Relaxed structures from a DFT study of CF2 adsorbed on amorphous SiO2 with 4.1 F per nm²

They can include metastable forms and reference structures, such as a clean host or a free molecule. Learned potentials proposed many of the starting structures, and made any amorphous part.

A slab (CF8H6O54Si29), relaxed in r2SCAN+rVV10 with the first 34 atoms held:
98
Lattice="12.0481 0 0 -0.1842 12.0409 0 0 0 27" pbc="T T F"
H 6.495 8.504 5
H 1.397 2.37 5.221
H 5.891 4.253 5.189
H 11.44 11.547 5.236
O 0.269 11.591 5.618
O 0.771 2.226 5.933
O 8.161 3.645 6.092
H 10.633 4.226 6.212
Si 6.606 3.958 6.436
Si 6.571 8.685 6.449
Si 0.771 0.764 6.654
O 7.192 10.182 6.744
H 2.94 4.14 6.884
Si 9.444 3.98 7.027
O 5.941 2.668 7.147
O 7.549 7.546 7.092
O 5.076 8.57 7.086
O 2.237 0.405 7.21
O 6.488 5.182 7.481
O 9.145 0.083 7.704
O 11.695 0.874 7.784
O 9.067 5.368 7.81
O 3.884 10.753 7.875
O 9.703 2.679 7.951
Si 7.654 6.183 7.968
Si 7.948 10.878 8
Si 3.326 0.06 8.346
Si 10.2 1.178 8.301
Si 4.285 9.267 8.312
O 8.806 9.659 8.647
O 2.967 8.441 8.835
O 6.863 11.426 9.101
O 5.329 9.28 9.562
O 2.308 11.819 9.685
Si 3.011 4.298 8.33
O 3.008 5.893 8.474
O 4.47 1.164 8.659
Si 5.358 2.516 8.66
O 4.38 3.747 8.988
O 1.8 3.594 9.148
O 7.312 6.455 9.519
Si 2.852 7.027 9.581
O 6.536 2.623 9.782
O 10.345 1.101 9.903
Si 9.188 9.479 10.22
O 1.406 6.802 10.29
O 10.668 10.021 10.492
O 11.732 3.284 10.553
O 4.131 7.038 10.591
Si 1.302 3.315 10.666
O 9.017 7.962 10.734
Si 7.105 11.492 10.709
O 9.042 3.185 10.761
Si 10.455 2.37 10.913
Si 4.97 8.404 10.93
Si 7.608 2.444 10.979
Si 7.665 7.094 10.951
Si 2 0.291 11.134
O 7.955 0.87 11.056
O 8.158 10.354 11.098
O 1.96 1.925 11.211
O 0.313 11.82 11.343
O 6.422 7.983 11.502
O 1.705 4.579 11.634
Si 1.169 6.115 11.744
O 5.855 11.348 11.732
O 3.97 9.29 11.836
Si 11.411 10.612 11.797
O 7.97 5.937 12.032
O 11.698 6.111 12.341
O 0.234 9.359 12.333
O 2.731 11.623 12.27
O 10.719 1.835 12.403
O 7.088 2.808 12.474
O 1.917 7.173 12.744
O 10.362 11.258 12.87
Si 3.35 10.281 12.954
F 4.488 5.454 13.375
Si 1.128 8.482 13.36
Si 5.898 11.369 13.374
Si 10.263 0.711 13.457
Si 8.523 5.684 13.511
F 9.16 4.243 13.583
O 8.738 1.056 13.847
Si 7.367 1.915 13.814
C 4.568 6.694 13.78
O 6.186 0.826 13.933
Si 11.287 6.496 13.883
O 9.691 6.715 13.931
O 2.271 9.489 13.88
F 7.121 10.509 13.86
O 4.542 10.732 13.934
O 0.048 7.815 14.382
F 7.349 5.78 14.541
F 11.138 0.856 14.752
F 11.679 5.298 14.821
F 4.095 6.68 14.992
F 7.284 2.869 15.05

A slab (CF8H6O54Si29), relaxed in r2SCAN+rVV10 with the first 34 atoms held:
98
Lattice="12.0481 0 0 -0.1842 12.0409 0 0 0 27" pbc="T T F"
H 6.495 8.504 5
H 1.397 2.37 5.221
H 5.891 4.253 5.189
H 11.44 11.547 5.236
O 0.269 11.591 5.618
O 0.771 2.226 5.933
O 8.161 3.645 6.092
H 10.633 4.226 6.212
Si 6.606 3.958 6.436
Si 6.571 8.685 6.449
Si 0.771 0.764 6.654
O 7.192 10.182 6.744
H 2.94 4.14 6.884
Si 9.444 3.98 7.027
O 5.941 2.668 7.147
O 7.549 7.546 7.092
O 5.076 8.57 7.086
O 2.237 0.405 7.21
O 6.488 5.182 7.481
O 9.145 0.083 7.704
O 11.695 0.874 7.784
O 9.067 5.368 7.81
O 3.884 10.753 7.875
O 9.703 2.679 7.951
Si 7.654 6.183 7.968
Si 7.948 10.878 8
Si 3.326 0.06 8.346
Si 10.2 1.178 8.301
Si 4.285 9.267 8.312
O 8.806 9.659 8.647
O 2.967 8.441 8.835
O 6.863 11.426 9.101
O 5.329 9.28 9.562
O 2.308 11.819 9.685
Si 3.015 4.298 8.329
O 3.012 5.894 8.466
O 4.471 1.163 8.66
Si 5.361 2.514 8.662
O 4.385 3.748 8.98
O 1.807 3.597 9.153
O 7.306 6.456 9.518
Si 2.846 7.024 9.576
O 6.537 2.62 9.786
O 10.351 1.1 9.902
Si 9.18 9.479 10.223
O 1.4 6.791 10.28
O 10.659 10.021 10.499
O 11.74 3.283 10.556
O 4.122 7.039 10.588
O 9.05 3.184 10.748
Si 1.308 3.315 10.671
O 9.004 7.962 10.738
Si 7.101 11.495 10.71
Si 10.461 2.369 10.911
Si 4.969 8.398 10.922
Si 7.619 2.442 10.977
Si 7.662 7.08 10.956
Si 2.001 0.29 11.134
O 7.963 0.867 11.054
O 8.142 10.345 11.099
O 1.966 1.924 11.213
O 0.311 11.822 11.34
O 6.402 7.946 11.523
O 1.712 4.581 11.641
Si 1.169 6.12 11.743
O 5.847 11.363 11.73
F 4.757 4.342 11.838
Si 11.411 10.614 11.799
O 3.999 9.262 11.879
O 7.983 5.918 12.025
O 11.7 6.106 12.342
O 0.239 9.364 12.332
O 2.734 11.607 12.258
O 10.719 1.835 12.402
O 7.123 2.809 12.479
O 1.917 7.185 12.729
O 10.364 11.258 12.873
Si 3.353 10.28 12.964
C 4.492 4.22 13.115
Si 1.13 8.483 13.359
Si 5.895 11.384 13.375
Si 10.27 0.712 13.462
F 4.382 5.446 13.541
Si 8.541 5.662 13.505
F 9.202 4.231 13.563
Si 7.382 1.918 13.824
F 7.113 10.51 13.849
O 6.196 0.836 13.937
O 8.747 1.051 13.859
Si 11.292 6.494 13.884
O 9.694 6.707 13.93
O 2.27 9.492 13.886
O 4.539 10.751 13.941
O 0.049 7.816 14.379
F 7.36 5.732 14.524
F 11.156 0.86 14.749
F 11.687 5.299 14.824
F 7.31 2.876 15.057

A slab (CF8H6O54Si29), relaxed in r2SCAN+rVV10 with the first 34 atoms held:
98
Lattice="12.0481 0 0 -0.1842 12.0409 0 0 0 27" pbc="T T F"
H 6.495 8.504 5
H 1.397 2.37 5.221
H 5.891 4.253 5.189
H 11.44 11.547 5.236
O 0.269 11.591 5.618
O 0.771 2.226 5.933
O 8.161 3.645 6.092
H 10.633 4.226 6.212
Si 6.606 3.958 6.436
Si 6.571 8.685 6.449
Si 0.771 0.764 6.654
O 7.192 10.182 6.744
H 2.94 4.14 6.884
Si 9.444 3.98 7.027
O 5.941 2.668 7.147
O 7.549 7.546 7.092
O 5.076 8.57 7.086
O 2.237 0.405 7.21
O 6.488 5.182 7.481
O 9.145 0.083 7.704
O 11.695 0.874 7.784
O 9.067 5.368 7.81
O 3.884 10.753 7.875
O 9.703 2.679 7.951
Si 7.654 6.183 7.968
Si 7.948 10.878 8
Si 3.326 0.06 8.346
Si 10.2 1.178 8.301
Si 4.285 9.267 8.312
O 8.806 9.659 8.647
O 2.967 8.441 8.835
O 6.863 11.426 9.101
O 5.329 9.28 9.562
O 2.308 11.819 9.685
Si 2.992 4.3 8.334
O 2.962 5.892 8.5
O 4.468 1.166 8.657
Si 5.349 2.521 8.658
O 4.367 3.751 8.982
O 1.782 3.589 9.146
O 7.267 6.475 9.501
Si 2.83 7.037 9.601
O 6.518 2.625 9.79
O 10.336 1.089 9.901
Si 9.204 9.458 10.225
O 1.398 6.859 10.338
O 11.689 3.297 10.527
O 4.122 7.038 10.597
O 10.697 9.934 10.551
Si 1.256 3.332 10.66
O 8.977 7.943 10.738
Si 7.117 11.48 10.706
O 9.023 3.171 10.771
Si 10.438 2.36 10.91
Si 7.625 7.077 10.944
Si 4.958 8.406 10.919
Si 7.588 2.435 10.985
Si 1.99 0.298 11.127
O 7.942 0.864 11.059
O 8.183 10.355 11.093
O 1.89 1.928 11.203
O 0.35 11.731 11.385
O 6.389 7.964 11.534
O 1.636 4.601 11.628
O 5.875 11.311 11.737
Si 1.11 6.147 11.772
O 3.962 9.272 11.852
Si 11.454 10.516 11.866
O 7.887 5.859 11.967
O 2.818 11.707 12.231
O 11.606 6.138 12.284
O 10.737 1.81 12.388
O 7.069 2.782 12.487
O 0.256 9.294 12.464
O 1.848 7.122 12.849
Si 3.362 10.341 12.909
O 10.383 11.224 12.891
Si 10.289 0.684 13.446
Si 5.927 11.338 13.377
F 9.107 4.172 13.532
Si 8.409 5.585 13.454
Si 1.132 8.416 13.597
O 8.762 1.035 13.836
Si 7.388 1.886 13.817
Si 11.134 6.49 13.813
O 2.241 9.637 13.844
O 6.215 0.789 13.948
O 9.532 6.653 13.879
F 7.136 10.464 13.872
O 4.559 10.714 13.924
O 11.843 7.818 14.381
F 7.215 5.632 14.46
F 11.161 0.856 14.743
F 11.56 5.274 14.727
F 7.307 2.822 15.068
F 3.356 7.384 15.379
C 2.217 7.97 15.355
F 2.014 8.51 16.502

A slab (CF8H6O54Si29), relaxed in r2SCAN+rVV10 with the first 34 atoms held:
98
Lattice="12.0481 0 0 -0.1842 12.0409 0 0 0 27" pbc="T T F"
H 6.495 8.504 5
H 1.397 2.37 5.221
H 5.891 4.253 5.189
H 11.44 11.547 5.236
O 0.269 11.591 5.618
O 0.771 2.226 5.933
O 8.161 3.645 6.092
H 10.633 4.226 6.212
Si 6.606 3.958 6.436
Si 6.571 8.685 6.449
Si 0.771 0.764 6.654
O 7.192 10.182 6.744
H 2.94 4.14 6.884
Si 9.444 3.98 7.027
O 5.941 2.668 7.147
O 7.549 7.546 7.092
O 5.076 8.57 7.086
O 2.237 0.405 7.21
O 6.488 5.182 7.481
O 9.145 0.083 7.704
O 11.695 0.874 7.784
O 9.067 5.368 7.81
O 3.884 10.753 7.875
O 9.703 2.679 7.951
Si 7.654 6.183 7.968
Si 7.948 10.878 8
Si 3.326 0.06 8.346
Si 10.2 1.178 8.301
Si 4.285 9.267 8.312
O 8.806 9.659 8.647
O 2.967 8.441 8.835
O 6.863 11.426 9.101
O 5.329 9.28 9.562
O 2.308 11.819 9.685
Si 2.99 4.289 8.329
O 2.99 5.885 8.467
Si 5.338 2.521 8.64
O 4.464 1.164 8.656
O 4.361 3.745 8.987
O 1.786 3.551 9.13
O 7.322 6.458 9.523
Si 2.874 7.019 9.581
O 6.549 2.637 9.702
O 10.307 1.106 9.913
Si 9.238 9.488 10.203
O 1.465 6.765 10.338
O 10.779 9.884 10.417
O 11.719 3.251 10.548
Si 1.288 3.262 10.649
O 4.176 7.029 10.56
O 9.011 3.235 10.718
O 9.005 7.993 10.738
Si 7.157 11.536 10.709
Si 10.402 2.394 10.909
Si 7.563 2.528 10.94
Si 4.994 8.4 10.918
Si 7.677 7.099 10.955
Si 1.994 0.243 11.146
O 7.884 0.953 11.127
O 8.312 10.481 11.072
O 1.914 1.868 11.212
O 0.317 11.722 11.392
O 6.433 7.983 11.52
O 1.747 4.491 11.622
Si 11.639 10.322 11.707
O 5.914 11.288 11.719
Si 1.262 6.034 11.774
O 4.017 9.245 11.876
O 8.011 5.964 12.046
O 0.629 9.125 12.036
O 6.927 3.037 12.337
O 11.781 6.059 12.343
O 2.757 11.586 12.261
O 10.578 1.952 12.441
O 2.079 6.996 12.811
Si 3.402 10.269 12.969
Si 1.318 8.363 13.308
C 10.588 10.599 13.289
Si 5.896 11.499 13.347
O 9.732 11.638 13.372
F 9.858 9.466 13.524
Si 8.49 5.829 13.569
O 6.021 1.011 13.738
Si 9.987 1.179 13.714
Si 7.04 2.258 13.76
F 8.93 4.335 13.807
Si 11.353 6.503 13.86
O 9.766 6.742 13.907
O 2.365 9.432 13.899
O 4.588 10.777 13.925
F 7.163 10.819 13.97
O 8.506 1.669 14.068
O 0.134 7.832 14.285
F 11.504 10.683 14.327
F 7.321 6.182 14.54
F 11.722 5.336 14.846
F 10.932 1.446 14.93
F 6.594 3.243 14.888
